Relaxed crystal structures

HfTi3N (Pmn21), relaxed in r2SCAN+rVV10:
{"group": "Pmn2_1", "cell": {"a": 5.968, "b": 5.35, "c": 4.829}, "sites": [["Hf", "2a", 0, 0.1542, 0], ["Ti", "2a", 0, 0.8202, 0.4911], ["Ti", "4b", 0.2478, 0.6418, 0.0019], ["N", "2a", 0, 0.4953, 0.2518]]}

Ti3PtN (R-3c), relaxed in r2SCAN+rVV10:
{"group": "R-3c", "cell": {"a": 5.785, "c": 13.997}, "sites": [["Ti", "18e", 0.4521, 0, 0.25], ["Pt", "6a", 0, 0, 0.25], ["N", "6b", 0, 0, 0]]}

La3SiN (Pnma), relaxed in r2SCAN+rVV10:
{"group": "Pnma", "cell": {"a": 7.166, "b": 10.142, "c": 6.856}, "sites": [["La", "4c", 0.021, 0.25, 0.0569], ["La", "8d", 0.1963, 0.0294, 0.6951], ["Si", "4c", 0.4507, 0.25, 0.9822], ["N", "4a", 0, 0, 0]]}

Hf3GaN (Cmcm), relaxed in r2SCAN+rVV10:
{"group": "Cmcm", "cell": {"a": 3.329, "b": 11.195, "c": 8.682}, "sites": [["Hf", "4c", 0, 0.0494, 0.25], ["Hf", "8f", 0, 0.371, 0.0474], ["Ga", "4c", 0, 0.7466, 0.25], ["N", "4a", 0, 0, 0]]}

Zr3IrN (Cmcm), relaxed in r2SCAN+rVV10:
{"group": "Cmcm", "cell": {"a": 3.293, "b": 11.53, "c": 8.852}, "sites": [["Zr", "4c", 0, 0.0564, 0.25], ["Zr", "8f", 0, 0.3696, 0.0578], ["Ir", "4c", 0, 0.7462, 0.25], ["N", "4a", 0, 0, 0]]}

Ti3PtN (Cmcm), relaxed in r2SCAN+rVV10:
{"group": "Cmcm", "cell": {"a": 3.043, "b": 10.817, "c": 8.245}, "sites": [["Ti", "4c", 0, 0.0443, 0.25], ["Ti", "8f", 0, 0.3746, 0.05], ["Pt", "4c", 0, 0.7469, 0.25], ["N", "4a", 0, 0, 0]]}

La3SiN (Pnma), relaxed in PBEsol:
{"group": "Pnma", "cell": {"a": 7.192, "b": 10.061, "c": 6.676}, "sites": [["La", "4c", 0.0188, 0.25, 0.0616], ["La", "8d", 0.1968, 0.0331, 0.6938], ["Si", "4c", 0.4386, 0.25, 0.9708], ["N", "4a", 0, 0, 0]]}
